Relaxed surfaces of BiTlCl6 (R3)

Miller indices refer to the conventional cell with roughly a = 6.8 Å, c = 17.8 Å. A slab's termination, or an adsorbate's site, needn't be the most stable one. Unless it was free, the lattice is the bulk crystal's, which may come from another functional.

A (0001) slab (3 Bi, 18 Cl and 3 Tl atoms), relaxed in r2SCAN+rVV10 with the first 8 atoms held:
24
Lattice="6.7734 0 0 -3.3867 5.866 0 0 0 29.3341" pbc="T T F"
Cl 1.016 1.902 13.154
Cl -2.248 4.035 13.154
Cl 1.232 5.795 13.154
Tl 0 0 14.678
Bi 0 3.911 14.699
Cl 2.157 0.009 16.18
Cl 5.687 1.863 16.18
Cl 2.316 3.994 16.18
Cl 4.564 0.179 7.232
Cl 1.26 1.824 7.232
Cl 4.336 3.863 7.232
Bi 0 0 8.792
Tl 3.387 1.955 8.753
Cl 2.332 0.097 10.24
Cl 5.524 1.971 10.24
Cl 2.304 3.798 10.24
Cl 1.104 2.086 19.1
Cl -2.132 3.866 19.1
Cl 1.028 5.779 19.1
Bi 3.387 1.955 20.593
Tl 0 3.911 20.606
Cl -1.134 2.107 22.116
Cl 2.129 3.831 22.116
Cl -0.995 5.794 22.116

A (10-14) slab (4 Bi, 24 Cl and 4 Tl atoms), relaxed in r2SCAN+rVV10 with the first 14 atoms held:
32
Lattice="6.7734 0 0 0 9.8115 0 0 0 28.6083" pbc="T T F"
Cl 5.703 5.52 11.908
Cl 1.016 0.685 12.041
Tl 0 3.121 11.975
Bi 3.387 4.692 13.139
Cl 4.619 2.257 13.233
Cl 2.3 7.219 13.194
Cl 1.139 3.66 14.295
Cl 5.543 8.696 14.313
Cl 2.316 0.385 15.45
Tl 3.387 7.797 15.517
Cl 4.403 5.361 15.583
Cl 5.687 2.083 16.736
Bi 0 9.368 16.68
Cl 1.232 6.933 16.774
Cl 5.515 9.128 7.319
Cl 3.841 5.847 7.881
Cl 2.275 0.441 8.065
Tl 3.421 8.062 8.596
Bi 6.76 9.795 9.609
Cl 5.747 2.568 9.658
Cl 1.136 7.398 9.819
Cl 2.145 4.025 10.799
Cl 4.532 8.811 10.8
Cl 4.532 8.316 17.796
Cl 1.919 3.638 18.15
Cl 5.299 4.904 19.041
Cl 0.857 0.23 19.165
Tl 6.339 2.503 19.208
Cl 4.265 1.582 20.27
Bi 2.987 4.297 20.343
Cl 2.141 6.609 20.31
Cl 0.714 3.151 21.438

A (11-26) slab (5 Bi, 30 Cl and 5 Tl atoms), relaxed in r2SCAN+rVV10 with the first 10 atoms held:
40
Lattice="9.8115 0 0 -4.6761 10.7598 0 0 0 24.2827" pbc="T T F"
Cl 1.763 0.867 10.353
Cl 3.635 3.77 11.689
Cl 5.038 0.135 11.831
Cl 2.063 7.156 11.77
Bi 6.07 2.638 12.183
Tl 4.499 6.219 12.167
Cl 8.597 1.594 12.489
Cl 6.898 5.23 12.583
Cl 5.398 8.652 12.594
Cl -1.041 8.134 13.919
Cl -1.295 6.097 6.766
Cl 0.485 10.291 7.309
Cl -0.174 1.992 7.435
Cl -3.077 9.133 7.378
Bi 1.15 4.464 7.687
Tl -0.53 8.203 7.758
Cl 3.382 3.525 8.068
Cl 1.876 6.955 8.165
Cl 3.67 10.005 9.517
Cl 6.769 2.667 9.558
Cl 5.118 6.497 9.645
Tl -0.658 1.688 9.936
Bi -3.673 8.977 9.952
Cl 0.298 4.28 10.089
Cl -1.125 7.928 10.24
Cl 0.386 4.412 14.017
Cl 2.037 0.748 14.191
Bi 1.398 6.936 14.415
Tl -0.08 10.494 14.386
Cl 3.914 5.934 14.692
Cl 5.418 2.163 14.793
Cl 2.277 9.483 14.792
Cl 8.832 1.481 16.041
Cl 5.609 8.776 16.209
Tl -0.26 4.095 16.498
Bi 1.308 0.284 16.593
Cl 7.307 4.74 16.868
Cl -0.667 10.302 16.876
Cl 0.762 6.572 16.979
Cl 1.8 3.205 17.47

A (01-15) slab (4 Bi, 24 Cl and 4 Tl atoms), relaxed in r2SCAN+rVV10 with the first 11 atoms held:
32
Lattice="6.7734 0 0 3.3867 11.4313 0 0 0 26.1876" pbc="T T F"
Cl 4.619 5.018 11.292
Cl 9.09 10.062 11.774
Cl 1.139 3.513 12.204
Tl 6.773 5.868 12.558
Cl 5.687 8.24 12.878
Cl 4.403 1.688 13.31
Bi 3.387 4.207 13.59
Cl 2.157 6.654 13.839
Cl 1.232 0.001 14.332
Cl 5.703 5.045 14.814
Cl 7.912 9.927 15.244
Cl 0.933 0.098 7.329
Bi 6.513 2.856 7.591
Cl 5.377 5.024 7.868
Cl 8.004 9.932 8.28
Cl 1.9 3.557 8.449
Cl 4.544 8.384 9.253
Tl 3.391 10.742 9.515
Cl 5.626 1.83 9.753
Cl 7.785 6.698 10.313
Bi 6.741 9.182 10.571
Cl 2.08 0.173 10.825
Tl 3.396 0.828 15.567
Cl 2.401 3.217 15.942
Cl 4.392 8.056 16.319
Bi 3.406 10.586 16.62
Cl 5.527 1.554 16.904
Cl 7.698 6.399 17.352
Cl 2.288 0.066 17.809
Tl 2.963 7.122 18.286
Cl 9.224 9.582 18.984
Cl 4.524 6.254 19.814

A (0001) slab (4 Bi, 24 Cl and 4 Tl atoms), relaxed in r2SCAN+rVV10 with the first 10 atoms held:
32
Lattice="6.7734 0 0 -3.3867 5.866 0 0 0 35.258" pbc="T T F"
Tl 0 0 14.678
Bi 0 3.911 14.699
Cl 2.157 0.009 16.18
Cl 5.687 1.863 16.18
Cl 2.316 3.994 16.18
Cl 1.139 2.08 19.078
Cl -2.155 3.84 19.078
Cl 1.016 5.812 19.078
Bi 3.387 1.955 20.623
Tl 0 3.911 20.602
Cl 4.565 0.181 7.248
Cl 1.261 1.822 7.248
Cl 4.335 3.863 7.248
Bi 0 0 8.81
Tl 3.387 1.955 8.769
Cl 2.332 0.098 10.258
Cl 5.523 1.97 10.258
Cl 2.306 3.798 10.258
Cl 0.977 1.894 13.163
Cl -2.235 4.072 13.163
Cl 1.257 5.765 13.163
Cl -1.078 2.066 22.092
Cl 2.136 3.9 22.092
Cl -1.058 5.766 22.092
Cl 4.491 0.132 25.011
Cl 1.255 1.91 25.011
Cl 4.414 3.824 25.011
Bi 0 0 26.504
Tl 3.387 1.955 26.518
Cl 2.252 0.153 28.029
Cl 5.515 1.874 28.029
Cl 2.393 3.839 28.029
